Relaxed structures from a DFT study of Sn at the Σ5 (210)[001] symmetric tilt grain boundary in bcc Mo

They can include metastable forms and reference structures, such as a clean host or a free molecule. Learned potentials proposed many of the starting structures, and made any amorphous part.

A periodic cell (145 Mo and 1 Sn atoms), relaxed in r2SCAN with the first 21 atoms held:
146
Lattice="12.6031 0 0 0 7.0453 0 0 0 26.1918" pbc="T T T"
Mo 9.452 1.679 0
Mo 4.401 1.765 0.131
Mo 6.965 1.769 0.29
Mo 2.405 4.184 1.033
Mo 5.536 4.225 1.046
Mo 8.645 4.182 1.039
Mo 11.814 4.15 1.012
Mo 0.781 6.439 1.406
Mo 10.29 6.401 1.434
Mo 7.126 6.347 1.508
Mo 3.927 6.376 1.476
Mo 11.779 6.347 24.684
Mo 2.375 6.376 24.716
Mo 5.52 6.439 24.786
Mo 8.614 6.401 24.758
Mo 0.765 4.225 25.146
Mo 3.897 4.184 25.158
Mo 7.091 4.15 25.18
Mo 10.26 4.182 25.152
Mo 11.94 1.769 25.902
Mo 1.901 1.765 26.061
Mo 11.819 1.42 2.28
Mo 2.432 1.406 2.366
Mo 5.534 1.391 2.489
Mo 8.66 1.392 2.45
Mo 0.813 3.521 3.021
Mo 10.243 3.522 3.037
Mo 3.977 3.536 3.065
Mo 7.096 3.529 3.084
Mo 2.379 5.663 3.703
Mo 5.532 5.655 3.738
Mo 8.685 5.654 3.729
Mo 11.837 5.662 3.658
Mo 0.802 0.692 4.397
Mo 3.951 0.694 4.438
Mo 10.267 0.686 4.417
Mo 7.106 0.693 4.458
Mo 2.376 2.828 5.135
Mo 11.832 2.834 5.122
Mo 5.529 2.841 5.197
Mo 8.684 2.825 5.171
Mo 0.807 4.928 5.795
Mo 3.957 4.938 5.841
Mo 10.257 4.926 5.808
Mo 7.104 4.937 5.858
Mo 2.385 0.004 6.528
Mo 11.832 0 6.492
Mo 8.674 0 6.554
Mo 5.529 7.042 6.58
Mo 0.801 2.104 7.216
Mo 10.256 2.099 7.232
Mo 3.953 2.104 7.268
Mo 7.105 2.104 7.284
Mo 2.393 4.206 7.912
Mo 8.67 4.204 7.946
Mo 11.832 4.208 7.932
Mo 5.533 4.219 7.986
Mo 0.854 6.362 8.557
Mo 10.198 6.359 8.572
Mo 3.972 6.343 8.672
Mo 7.094 6.34 8.694
Mo 2.386 1.396 9.374
Mo 5.532 1.377 9.424
Mo 8.669 1.387 9.402
Mo 11.83 1.351 9.38
Mo 0.817 3.482 9.979
Mo 3.94 3.514 10.049
Mo 10.24 3.459 9.998
Mo 7.103 3.516 10.071
Mo 2.355 5.646 10.645
Sn 11.816 5.711 10.631
Mo 8.732 5.634 10.731
Mo 5.505 5.618 10.815
Mo 7.071 0.603 11.694
Mo 3.999 0.652 11.658
Mo 10.156 0.736 11.725
Mo 0.873 0.762 11.674
Mo 11.845 2.849 12.063
Mo 2.35 2.875 12.067
Mo 5.508 2.88 12.086
Mo 8.698 2.874 12.079
Mo 0.714 5.293 12.867
Mo 10.701 5.281 13.063
Mo 3.182 5.408 13.107
Mo 8.225 5.326 13.255
Mo 5.668 5.274 13.377
Mo 0.794 2.937 14.124
Mo 3.959 2.881 14.141
Mo 10.197 2.903 14.147
Mo 7.074 2.834 14.154
Mo 2.315 0.656 14.525
Mo 11.827 0.654 14.522
Mo 5.477 0.697 14.6
Mo 8.674 0.679 14.574
Mo 0.772 5.647 15.391
Mo 10.169 5.655 15.503
Mo 3.948 5.655 15.557
Mo 7.07 5.665 15.595
Mo 11.787 3.535 16.143
Mo 2.363 3.525 16.155
Mo 5.509 3.52 16.193
Mo 8.62 3.515 16.188
Mo 0.766 1.39 16.767
Mo 3.92 1.396 16.822
Mo 7.067 1.395 16.85
Mo 10.222 1.392 16.805
Mo 2.341 6.366 17.529
Mo 11.8 6.367 17.525
Mo 5.495 6.355 17.572
Mo 8.644 6.361 17.565
Mo 0.771 4.227 18.216
Mo 10.22 4.224 18.25
Mo 3.923 4.22 18.276
Mo 7.069 4.215 18.308
Mo 2.345 2.119 18.928
Mo 11.795 2.12 18.919
Mo 5.494 2.108 18.964
Mo 8.643 2.112 18.956
Mo 0.772 0.008 19.613
Mo 10.219 0.006 19.639
Mo 3.919 0.008 19.664
Mo 7.07 0.004 19.692
Mo 11.798 4.948 20.339
Mo 2.346 4.948 20.353
Mo 5.496 4.938 20.388
Mo 8.647 4.941 20.378
Mo 0.768 2.84 21
Mo 10.219 2.838 21.028
Mo 3.916 2.837 21.058
Mo 7.067 2.833 21.09
Mo 2.349 0.7 21.749
Mo 11.796 0.7 21.73
Mo 5.496 0.698 21.794
Mo 8.635 0.695 21.776
Mo 0.77 5.659 22.452
Mo 3.92 5.667 22.497
Mo 7.068 5.67 22.534
Mo 10.22 5.66 22.474
Mo 2.327 3.537 23.126
Mo 11.812 3.53 23.107
Mo 5.489 3.528 23.17
Mo 8.662 3.53 23.154
Mo 0.766 1.387 23.713
Mo 10.24 1.397 23.743
Mo 3.868 1.409 23.823
Mo 7.08 1.422 23.92

A slab (145 Mo and 1 Sn atoms), relaxed in r2SCAN with the first 21 atoms held:
146
Lattice="12.6031 0 0 0 7.0453 0 0 0 38.36" pbc="T T F"
Mo 2.376 6.385 17.696
Mo 5.518 6.445 17.735
Mo 8.611 6.407 17.716
Mo 11.773 6.369 17.674
Mo 0.765 4.234 18.107
Mo 3.894 4.19 18.112
Mo 7.087 4.167 18.13
Mo 10.257 4.192 18.113
Mo 11.947 1.785 18.876
Mo 1.913 1.766 19.008
Mo 9.458 1.677 19.153
Mo 4.397 1.759 19.28
Mo 6.964 1.787 19.431
Mo 2.398 4.194 20.187
Mo 5.528 4.236 20.19
Mo 8.638 4.195 20.188
Mo 11.805 4.174 20.171
Mo 0.776 6.447 20.563
Mo 3.915 6.391 20.597
Mo 7.118 6.372 20.633
Mo 10.282 6.41 20.575
Mo 5.479 4.868 6.501
Mo 8.649 4.866 6.497
Mo 0.766 2.698 7.14
Mo 3.97 2.87 7.114
Mo 7.065 2.875 7.06
Mo 10.16 2.873 7.11
Mo 2.327 0.797 7.703
Mo 5.484 0.791 7.722
Mo 8.648 0.79 7.717
Mo 11.807 0.798 7.7
Mo 7.065 5.643 8.32
Mo 3.931 5.662 8.336
Mo 10.201 5.663 8.331
Mo 0.765 5.754 8.42
Mo 2.339 3.557 9.049
Mo 11.794 3.559 9.044
Mo 5.492 3.535 9.12
Mo 8.64 3.534 9.116
Mo 0.766 1.432 9.795
Mo 3.903 1.42 9.778
Mo 7.066 1.402 9.782
Mo 10.23 1.421 9.771
Mo 2.33 6.353 10.46
Mo 5.478 6.354 10.503
Mo 8.654 6.354 10.497
Mo 11.805 6.354 10.455
Mo 0.766 4.244 11.177
Mo 3.91 4.252 11.19
Mo 7.065 4.254 11.216
Mo 10.223 4.253 11.18
Mo 2.345 2.132 11.891
Mo 5.496 2.132 11.915
Mo 8.636 2.131 11.91
Mo 11.791 2.131 11.886
Mo 0.769 0.021 12.575
Mo 3.925 0.024 12.604
Mo 7.064 0.03 12.629
Mo 10.207 0.024 12.591
Mo 2.346 4.967 13.306
Mo 5.495 4.957 13.329
Mo 8.636 4.958 13.322
Mo 11.792 4.967 13.296
Mo 0.767 2.86 13.96
Mo 3.92 2.857 13.999
Mo 7.066 2.853 14.027
Mo 10.213 2.859 13.978
Mo 2.35 0.715 14.714
Mo 5.495 0.713 14.736
Mo 8.632 0.71 14.725
Mo 11.791 0.715 14.699
Mo 0.768 5.677 15.411
Mo 3.923 5.683 15.442
Mo 10.214 5.677 15.427
Mo 7.065 5.687 15.47
Mo 5.486 3.546 16.11
Mo 8.659 3.548 16.102
Mo 2.324 3.557 16.086
Mo 11.808 3.552 16.071
Mo 0.764 1.407 16.666
Mo 10.239 1.413 16.7
Mo 3.874 1.422 16.77
Mo 7.082 1.433 16.865
Mo 11.808 1.435 21.44
Mo 2.416 1.419 21.521
Mo 5.529 1.405 21.63
Mo 8.657 1.411 21.604
Mo 0.801 3.542 22.185
Mo 7.09 3.547 22.23
Mo 10.234 3.549 22.196
Mo 3.968 3.551 22.214
Mo 11.83 5.685 22.833
Mo 2.369 5.678 22.852
Mo 5.524 5.672 22.886
Mo 8.681 5.675 22.879
Mo 0.795 0.708 23.561
Mo 3.941 0.708 23.585
Mo 7.102 0.71 23.604
Mo 10.262 0.708 23.573
Mo 11.826 2.848 24.277
Mo 2.372 2.852 24.29
Mo 5.525 2.857 24.337
Mo 8.681 2.85 24.329
Mo 0.795 4.947 24.965
Mo 3.946 4.957 24.989
Mo 7.103 4.957 25.002
Mo 10.256 4.952 24.984
Mo 2.37 0.026 25.682
Mo 5.524 0.019 25.716
Mo 8.686 0.013 25.721
Mo 11.831 0.02 25.676
Mo 0.797 2.126 26.383
Mo 3.946 2.123 26.396
Mo 7.106 2.126 26.419
Mo 10.255 2.126 26.415
Mo 2.373 4.247 27.089
Mo 5.534 4.245 27.125
Mo 8.677 4.241 27.131
Mo 11.825 4.244 27.094
Mo 0.796 6.343 27.774
Mo 3.958 6.34 27.822
Mo 7.098 6.344 27.825
Mo 10.24 6.344 27.823
Mo 2.375 1.4 28.524
Mo 5.544 1.41 28.534
Mo 8.677 1.408 28.523
Mo 11.817 1.41 28.513
Mo 0.809 3.519 29.173
Mo 3.949 3.517 29.196
Mo 7.098 3.546 29.26
Mo 10.246 3.532 29.261
Mo 8.638 5.722 29.929
Mo 11.891 5.676 29.898
Mo 2.392 5.64 29.982
Mo 5.514 5.665 29.967
Mo 7.085 0.741 30.587
Mo 10.241 0.72 30.637
Mo 0.827 0.766 30.57
Mo 3.962 0.792 30.603
Mo 8.711 2.765 31.165
Mo 11.892 2.793 31.185
Mo 5.463 2.851 31.193
Mo 2.364 2.875 31.256
Mo 0.753 4.837 31.828
Mo 3.918 4.863 31.815
Sn 10.288 5.016 32.156

A slab (145 Mo and 1 Sn atoms), relaxed in r2SCAN with the first 21 atoms held:
146
Lattice="12.6031 0 0 0 7.0453 0 0 0 38.36" pbc="T T F"
Mo 2.376 6.385 17.696
Mo 5.518 6.445 17.735
Mo 8.611 6.407 17.716
Mo 11.773 6.369 17.674
Mo 0.765 4.234 18.107
Mo 3.894 4.19 18.112
Mo 7.087 4.167 18.13
Mo 10.257 4.192 18.113
Mo 11.947 1.785 18.876
Mo 1.913 1.766 19.008
Mo 9.458 1.677 19.153
Mo 4.397 1.759 19.28
Mo 6.964 1.787 19.431
Mo 2.398 4.194 20.187
Mo 5.528 4.236 20.19
Mo 8.638 4.195 20.188
Mo 11.805 4.174 20.171
Mo 0.776 6.447 20.563
Mo 3.915 6.391 20.597
Mo 7.118 6.372 20.633
Mo 10.282 6.41 20.575
Mo 5.492 4.865 6.5
Mo 8.641 4.863 6.497
Sn 0.769 2.903 6.782
Mo 7.068 2.859 7.047
Mo 3.962 2.899 7.098
Mo 10.172 2.901 7.095
Mo 5.49 0.8 7.704
Mo 8.646 0.799 7.7
Mo 2.378 0.69 7.78
Mo 11.76 0.691 7.777
Mo 7.067 5.635 8.338
Mo 3.938 5.677 8.333
Mo 10.2 5.678 8.329
Mo 0.768 5.676 8.379
Mo 5.497 3.517 9.112
Mo 8.639 3.517 9.108
Mo 2.366 3.586 9.095
Mo 11.771 3.588 9.092
Mo 0.767 1.448 9.711
Mo 3.9 1.404 9.773
Mo 7.067 1.408 9.771
Mo 10.236 1.405 9.766
Mo 2.326 6.348 10.476
Mo 5.477 6.345 10.5
Mo 8.658 6.345 10.495
Mo 11.812 6.348 10.472
Mo 0.768 4.246 11.182
Mo 7.067 4.25 11.221
Mo 3.914 4.253 11.19
Mo 10.223 4.254 11.181
Mo 2.346 2.126 11.89
Mo 5.498 2.126 11.914
Mo 8.637 2.125 11.909
Mo 11.793 2.124 11.885
Mo 0.77 0.029 12.559
Mo 3.925 0.021 12.602
Mo 7.066 0.034 12.625
Mo 10.21 0.021 12.588
Mo 2.344 4.96 13.306
Mo 5.497 4.953 13.335
Mo 8.637 4.954 13.328
Mo 11.796 4.96 13.296
Mo 7.067 2.848 14.026
Mo 0.768 2.856 13.958
Mo 3.921 2.855 13.992
Mo 10.215 2.857 13.972
Mo 2.35 0.71 14.714
Mo 5.497 0.71 14.738
Mo 8.631 0.707 14.727
Mo 11.793 0.71 14.699
Mo 0.769 5.677 15.409
Mo 3.924 5.681 15.44
Mo 10.213 5.674 15.426
Mo 7.066 5.681 15.462
Mo 5.487 3.541 16.117
Mo 8.659 3.544 16.108
Mo 2.324 3.556 16.084
Mo 11.808 3.552 16.07
Mo 0.764 1.407 16.666
Mo 10.242 1.412 16.698
Mo 3.874 1.422 16.767
Mo 7.084 1.428 16.86
Mo 11.807 1.437 21.443
Mo 2.417 1.424 21.523
Mo 5.528 1.411 21.632
Mo 8.655 1.415 21.605
Mo 0.802 3.544 22.18
Mo 3.967 3.559 22.211
Mo 7.088 3.551 22.226
Mo 10.233 3.554 22.195
Mo 11.829 5.689 22.835
Mo 2.367 5.685 22.859
Mo 5.521 5.679 22.887
Mo 8.68 5.68 22.876
Mo 0.795 0.713 23.564
Mo 3.939 0.715 23.581
Mo 7.101 0.717 23.604
Mo 10.262 0.712 23.568
Mo 2.369 2.858 24.296
Mo 5.522 2.866 24.34
Mo 8.679 2.862 24.326
Mo 11.828 2.857 24.279
Mo 0.794 4.95 24.959
Mo 3.941 4.966 24.991
Mo 7.101 4.965 24.992
Mo 10.257 4.961 24.981
Mo 2.363 0.032 25.695
Mo 5.521 0.029 25.721
Mo 8.682 0.028 25.714
Mo 11.831 0.032 25.68
Mo 0.796 2.138 26.387
Mo 3.941 2.127 26.401
Mo 7.1 2.135 26.417
Mo 10.256 2.126 26.395
Mo 2.37 4.258 27.099
Mo 5.529 4.258 27.124
Mo 8.671 4.256 27.118
Mo 11.825 4.256 27.092
Mo 7.1 6.349 27.823
Mo 0.795 6.351 27.771
Mo 3.957 6.355 27.828
Mo 10.24 6.354 27.821
Mo 2.375 1.412 28.536
Mo 5.535 1.429 28.535
Mo 8.665 1.428 28.529
Mo 11.822 1.411 28.531
Mo 0.797 3.536 29.182
Mo 3.95 3.531 29.197
Mo 10.247 3.53 29.192
Mo 7.099 3.573 29.246
Mo 2.378 5.66 29.971
Mo 5.526 5.703 29.957
Mo 8.672 5.702 29.953
Mo 11.819 5.658 29.967
Mo 0.797 0.774 30.572
Mo 3.966 0.808 30.609
Mo 7.099 0.771 30.574
Mo 10.23 0.807 30.604
Mo 5.473 2.878 31.192
Mo 8.726 2.877 31.189
Mo 2.35 2.889 31.272
Mo 11.845 2.886 31.269
Mo 3.908 4.897 31.8
Mo 10.289 4.898 31.796
Mo 0.794 4.781 31.854

A slab (146 Mo and 1 Sn atoms), relaxed in r2SCAN with the first 21 atoms held:
147
Lattice="12.6031 0 0 0 7.0453 0 0 0 38.36" pbc="T T F"
Mo 2.376 6.385 17.696
Mo 5.518 6.445 17.735
Mo 8.611 6.407 17.716
Mo 11.773 6.369 17.674
Mo 0.765 4.234 18.107
Mo 3.894 4.19 18.112
Mo 7.087 4.167 18.13
Mo 10.257 4.192 18.113
Mo 11.947 1.785 18.876
Mo 1.913 1.766 19.008
Mo 9.458 1.677 19.153
Mo 4.397 1.759 19.28
Mo 6.964 1.787 19.431
Mo 2.398 4.194 20.187
Mo 5.528 4.236 20.19
Mo 8.638 4.195 20.188
Mo 11.805 4.174 20.171
Mo 0.776 6.447 20.563
Mo 3.915 6.391 20.597
Mo 7.118 6.372 20.633
Mo 10.282 6.41 20.575
Sn 2.38 5.023 6.14
Mo 5.454 4.844 6.47
Mo 8.613 4.871 6.489
Mo 7.06 2.88 7.046
Mo 0.802 2.773 7.131
Mo 3.986 2.803 7.114
Mo 10.157 2.856 7.11
Mo 2.332 0.727 7.656
Mo 11.779 0.748 7.713
Mo 5.522 0.772 7.73
Mo 8.658 0.798 7.702
Mo 7.087 5.644 8.321
Mo 10.208 5.671 8.337
Mo 0.728 5.73 8.366
Mo 3.983 5.685 8.399
Mo 2.338 3.539 9.034
Mo 11.792 3.552 9.04
Mo 5.504 3.525 9.126
Mo 8.644 3.523 9.109
Mo 0.766 1.415 9.77
Mo 3.91 1.417 9.781
Mo 7.071 1.405 9.78
Mo 10.236 1.415 9.771
Mo 5.494 6.349 10.525
Mo 8.653 6.344 10.485
Mo 11.791 6.349 10.475
Mo 2.331 6.352 10.469
Mo 0.766 4.247 11.162
Mo 10.226 4.25 11.182
Mo 3.918 4.251 11.198
Mo 7.07 4.251 11.218
Mo 2.346 2.132 11.878
Mo 5.495 2.131 11.915
Mo 8.641 2.127 11.91
Mo 11.797 2.131 11.881
Mo 0.773 0.018 12.57
Mo 3.926 0.024 12.607
Mo 7.069 0.031 12.633
Mo 10.214 0.023 12.592
Mo 5.495 4.95 13.334
Mo 2.347 4.961 13.304
Mo 8.64 4.955 13.322
Mo 11.794 4.961 13.298
Mo 0.769 2.857 13.956
Mo 3.919 2.853 14.001
Mo 7.067 2.853 14.029
Mo 10.216 2.856 13.978
Mo 2.35 0.713 14.712
Mo 5.496 0.71 14.737
Mo 8.633 0.708 14.727
Mo 11.793 0.713 14.697
Mo 0.77 5.675 15.41
Mo 3.924 5.681 15.441
Mo 10.217 5.675 15.426
Mo 7.067 5.685 15.473
Mo 5.486 3.544 16.113
Mo 8.66 3.546 16.103
Mo 11.809 3.549 16.071
Mo 2.324 3.555 16.085
Mo 0.764 1.406 16.667
Mo 10.24 1.411 16.7
Mo 3.874 1.42 16.771
Mo 7.083 1.432 16.864
Mo 11.807 1.435 21.443
Mo 2.417 1.423 21.524
Mo 5.529 1.409 21.633
Mo 8.655 1.414 21.605
Mo 0.802 3.542 22.18
Mo 7.088 3.55 22.226
Mo 3.968 3.557 22.212
Mo 10.234 3.552 22.196
Mo 11.829 5.687 22.836
Mo 2.368 5.682 22.859
Mo 5.521 5.677 22.888
Mo 8.68 5.678 22.877
Mo 0.795 0.711 23.564
Mo 3.939 0.712 23.582
Mo 7.102 0.715 23.604
Mo 10.263 0.71 23.569
Mo 2.37 2.856 24.297
Mo 5.522 2.863 24.341
Mo 8.68 2.859 24.326
Mo 11.828 2.854 24.279
Mo 0.795 4.948 24.959
Mo 3.942 4.964 24.992
Mo 7.101 4.962 24.993
Mo 10.257 4.959 24.981
Mo 2.364 0.029 25.695
Mo 5.521 0.026 25.722
Mo 8.683 0.025 25.715
Mo 11.832 0.029 25.681
Mo 0.797 2.135 26.387
Mo 3.942 2.124 26.401
Mo 7.101 2.132 26.417
Mo 10.257 2.123 26.395
Mo 2.371 4.255 27.1
Mo 5.529 4.255 27.125
Mo 8.672 4.253 27.118
Mo 11.826 4.253 27.092
Mo 0.796 6.348 27.771
Mo 7.101 6.346 27.824
Mo 3.958 6.352 27.829
Mo 10.242 6.35 27.822
Mo 2.376 1.409 28.536
Mo 5.536 1.426 28.535
Mo 8.666 1.425 28.53
Mo 11.823 1.408 28.531
Mo 0.798 3.533 29.183
Mo 3.951 3.527 29.197
Mo 10.248 3.527 29.192
Mo 7.1 3.569 29.246
Mo 2.379 5.656 29.972
Mo 5.527 5.699 29.957
Mo 8.673 5.698 29.953
Mo 11.82 5.655 29.968
Mo 0.798 0.771 30.572
Mo 3.968 0.805 30.61
Mo 7.1 0.767 30.575
Mo 10.231 0.804 30.605
Mo 5.474 2.874 31.192
Mo 8.726 2.873 31.19
Mo 2.351 2.885 31.272
Mo 11.847 2.882 31.269
Mo 3.91 4.893 31.801
Mo 10.29 4.894 31.797
Mo 0.795 4.777 31.854

A slab (145 Mo and 1 Sn atoms), relaxed in r2SCAN with the first 21 atoms held:
146
Lattice="12.6031 0 0 0 7.0453 0 0 0 38.36" pbc="T T F"
Mo 2.376 6.385 17.696
Mo 5.518 6.445 17.735
Mo 8.611 6.407 17.716
Mo 11.773 6.369 17.674
Mo 0.765 4.234 18.107
Mo 3.894 4.19 18.112
Mo 7.087 4.167 18.13
Mo 10.257 4.192 18.113
Mo 11.947 1.785 18.876
Mo 1.913 1.766 19.008
Mo 9.458 1.677 19.153
Mo 4.397 1.759 19.28
Mo 6.964 1.787 19.431
Mo 2.398 4.194 20.187
Mo 5.528 4.236 20.19
Mo 8.638 4.195 20.188
Mo 11.805 4.174 20.171
Mo 0.776 6.447 20.563
Mo 3.915 6.391 20.597
Mo 7.118 6.372 20.633
Mo 10.282 6.41 20.575
Mo 5.48 4.873 6.5
Mo 8.649 4.87 6.497
Mo 0.766 2.702 7.139
Mo 3.971 2.875 7.113
Mo 7.066 2.88 7.06
Mo 10.16 2.877 7.109
Mo 2.327 0.801 7.702
Mo 5.484 0.795 7.721
Mo 8.648 0.794 7.716
Mo 11.808 0.802 7.699
Mo 7.066 5.647 8.32
Mo 3.932 5.666 8.335
Mo 10.201 5.668 8.33
Mo 0.766 5.758 8.42
Mo 2.339 3.561 9.048
Mo 11.795 3.562 9.044
Mo 5.492 3.539 9.12
Mo 8.64 3.538 9.116
Mo 0.766 1.436 9.794
Mo 3.903 1.424 9.777
Mo 7.066 1.406 9.781
Mo 10.231 1.425 9.771
Mo 2.33 6.357 10.459
Mo 5.478 6.358 10.503
Mo 8.655 6.358 10.497
Mo 11.805 6.358 10.455
Mo 0.766 4.247 11.176
Mo 3.91 4.255 11.189
Mo 7.066 4.258 11.216
Mo 10.223 4.256 11.18
Mo 2.346 2.135 11.89
Mo 5.496 2.135 11.915
Mo 8.636 2.135 11.91
Mo 11.791 2.134 11.885
Mo 0.769 0.024 12.575
Mo 3.925 0.028 12.603
Mo 7.064 0.033 12.628
Mo 10.207 0.027 12.59
Mo 2.346 4.97 13.306
Mo 5.495 4.96 13.329
Mo 8.636 4.961 13.322
Mo 11.792 4.97 13.295
Mo 0.767 2.863 13.96
Mo 3.92 2.86 13.998
Mo 7.066 2.856 14.026
Mo 10.213 2.862 13.978
Mo 2.35 0.718 14.713
Mo 5.495 0.715 14.736
Mo 8.632 0.712 14.724
Mo 11.792 0.717 14.699
Mo 0.768 5.679 15.411
Mo 3.923 5.685 15.441
Mo 10.214 5.679 15.428
Mo 7.065 5.689 15.47
Mo 5.485 3.548 16.11
Mo 8.659 3.55 16.101
Mo 2.323 3.559 16.085
Mo 11.808 3.554 16.071
Mo 0.764 1.409 16.666
Mo 10.239 1.414 16.7
Mo 3.873 1.424 16.77
Mo 7.082 1.434 16.866
Mo 11.812 1.438 21.438
Mo 2.417 1.425 21.52
Mo 5.529 1.411 21.634
Mo 8.658 1.416 21.606
Mo 0.803 3.549 22.188
Mo 3.968 3.559 22.214
Mo 7.089 3.554 22.232
Mo 10.236 3.554 22.198
Mo 11.83 5.694 22.833
Mo 2.371 5.689 22.858
Mo 5.524 5.681 22.888
Mo 8.68 5.681 22.878
Mo 0.797 0.715 23.561
Mo 3.943 0.721 23.592
Mo 7.103 0.719 23.604
Mo 10.262 0.718 23.579
Mo 2.37 2.861 24.29
Mo 5.526 2.868 24.342
Mo 8.679 2.864 24.328
Mo 11.831 2.859 24.272
Mo 0.797 4.958 24.962
Mo 3.945 4.967 24.994
Mo 7.103 4.976 25.006
Mo 10.258 4.962 24.983
Mo 2.366 0.036 25.695
Mo 5.527 0.036 25.722
Mo 8.681 0.035 25.715
Mo 11.833 0.036 25.681
Mo 0.799 2.146 26.38
Mo 3.949 2.138 26.411
Mo 7.103 2.145 26.418
Mo 10.254 2.136 26.406
Mo 2.376 4.26 27.095
Mo 5.534 4.261 27.116
Mo 8.672 4.26 27.11
Mo 11.826 4.258 27.088
Mo 0.799 6.364 27.764
Mo 3.96 6.358 27.823
Mo 10.244 6.356 27.815
Mo 7.102 6.379 27.868
Mo 2.374 1.412 28.543
Mo 5.525 1.444 28.53
Mo 8.681 1.444 28.525
Mo 11.829 1.411 28.538
Mo 0.801 3.554 29.179
Mo 3.946 3.55 29.195
Mo 10.259 3.55 29.19
Mo 7.102 3.549 29.254
Mo 5.495 5.665 29.922
Mo 8.71 5.664 29.916
Mo 2.373 5.673 29.963
Mo 11.832 5.671 29.96
Mo 0.801 0.785 30.561
Mo 4.027 0.798 30.594
Mo 10.177 0.797 30.588
Sn 7.104 0.658 31.074
Mo 5.421 2.982 31.188
Mo 8.784 2.981 31.186
Mo 2.352 2.905 31.271
Mo 11.852 2.904 31.269
Mo 3.857 4.921 31.819
Mo 10.348 4.921 31.815
Mo 0.798 4.755 31.879

A slab (145 Mo and 1 Sn atoms), relaxed in r2SCAN with the first 21 atoms held:
146
Lattice="12.6031 0 0 0 7.0453 0 0 0 38.36" pbc="T T F"
Mo 2.376 6.385 17.696
Mo 5.518 6.445 17.735
Mo 8.611 6.407 17.716
Mo 11.773 6.369 17.674
Mo 0.765 4.234 18.107
Mo 3.894 4.19 18.112
Mo 7.087 4.167 18.13
Mo 10.257 4.192 18.113
Mo 11.947 1.785 18.876
Mo 1.913 1.766 19.008
Mo 9.458 1.677 19.153
Mo 4.397 1.759 19.28
Mo 6.964 1.787 19.431
Mo 2.398 4.194 20.187
Mo 5.528 4.236 20.19
Mo 8.638 4.195 20.188
Mo 11.805 4.174 20.171
Mo 0.776 6.447 20.563
Mo 3.915 6.391 20.597
Mo 7.118 6.372 20.633
Mo 10.282 6.41 20.575
Mo 5.482 4.863 6.501
Mo 8.651 4.861 6.497
Mo 0.769 2.693 7.139
Mo 3.973 2.865 7.113
Mo 7.068 2.87 7.061
Mo 10.163 2.868 7.11
Mo 2.329 0.792 7.703
Mo 5.487 0.787 7.721
Mo 8.651 0.786 7.717
Mo 11.81 0.794 7.7
Mo 7.068 5.639 8.32
Mo 3.934 5.657 8.335
Mo 10.203 5.659 8.33
Mo 0.768 5.75 8.42
Mo 2.342 3.553 9.048
Mo 11.797 3.554 9.044
Mo 5.494 3.531 9.12
Mo 8.642 3.53 9.116
Mo 0.768 1.428 9.795
Mo 3.905 1.416 9.778
Mo 7.068 1.398 9.782
Mo 10.233 1.417 9.771
Mo 2.332 6.349 10.46
Mo 5.48 6.35 10.503
Mo 8.656 6.35 10.497
Mo 11.807 6.35 10.455
Mo 0.768 4.24 11.177
Mo 3.912 4.248 11.189
Mo 10.225 4.249 11.18
Mo 7.068 4.251 11.216
Mo 2.347 2.129 11.891
Mo 5.498 2.129 11.915
Mo 8.637 2.128 11.91
Mo 11.792 2.128 11.886
Mo 0.771 0.018 12.575
Mo 3.927 0.021 12.604
Mo 7.066 0.027 12.629
Mo 10.209 0.021 12.591
Mo 2.347 4.964 13.306
Mo 5.497 4.954 13.329
Mo 8.638 4.955 13.322
Mo 11.793 4.964 13.296
Mo 0.768 2.857 13.96
Mo 3.921 2.855 13.999
Mo 7.067 2.85 14.027
Mo 10.215 2.857 13.978
Mo 2.351 0.713 14.714
Mo 5.496 0.711 14.736
Mo 8.633 0.708 14.725
Mo 11.792 0.712 14.699
Mo 0.769 5.675 15.411
Mo 3.924 5.681 15.441
Mo 10.214 5.675 15.427
Mo 7.066 5.685 15.47
Mo 5.486 3.545 16.111
Mo 8.66 3.547 16.102
Mo 2.324 3.555 16.085
Mo 11.808 3.551 16.071
Mo 0.764 1.406 16.667
Mo 10.239 1.411 16.7
Mo 3.874 1.421 16.77
Mo 7.082 1.432 16.865
Mo 11.807 1.436 21.442
Mo 2.417 1.423 21.523
Mo 5.529 1.409 21.632
Mo 8.657 1.415 21.605
Mo 0.802 3.543 22.181
Mo 7.088 3.547 22.229
Mo 3.967 3.558 22.217
Mo 10.234 3.554 22.202
Mo 11.829 5.687 22.835
Mo 2.368 5.682 22.859
Mo 5.522 5.677 22.886
Mo 8.678 5.678 22.875
Mo 0.795 0.713 23.566
Mo 3.94 0.712 23.583
Mo 7.101 0.715 23.61
Mo 10.262 0.71 23.57
Mo 2.369 2.853 24.296
Mo 5.523 2.863 24.34
Mo 8.678 2.86 24.326
Mo 11.829 2.852 24.278
Mo 0.795 4.946 24.962
Mo 3.944 4.966 25
Mo 7.101 4.961 24.994
Mo 10.255 4.961 24.99
Mo 2.364 0.026 25.693
Mo 5.523 0.027 25.719
Mo 8.681 0.026 25.712
Mo 11.832 0.026 25.678
Mo 0.797 2.141 26.406
Mo 3.942 2.123 26.399
Mo 7.101 2.139 26.423
Mo 10.257 2.122 26.393
Mo 2.371 4.252 27.098
Mo 5.529 4.255 27.129
Mo 8.673 4.254 27.123
Mo 11.826 4.251 27.09
Mo 7.101 6.347 27.82
Mo 0.796 6.352 27.77
Mo 3.959 6.356 27.832
Mo 10.241 6.354 27.825
Mo 2.371 1.412 28.525
Mo 5.532 1.419 28.54
Mo 8.671 1.418 28.535
Mo 11.827 1.411 28.52
Mo 3.954 3.524 29.191
Mo 10.246 3.523 29.185
Mo 0.799 3.554 29.233
Mo 7.1 3.578 29.263
Mo 2.401 5.673 29.922
Mo 11.798 5.671 29.918
Mo 5.534 5.687 29.985
Mo 8.667 5.686 29.982
Mo 0.798 0.677 30.619
Mo 3.973 0.813 30.613
Mo 7.1 0.758 30.562
Mo 10.227 0.813 30.608
Mo 2.36 2.831 31.198
Mo 11.84 2.828 31.196
Mo 5.468 2.884 31.203
Mo 8.732 2.883 31.2
Mo 3.871 4.866 31.799
Mo 10.33 4.867 31.794
Sn 0.796 5.072 32.268
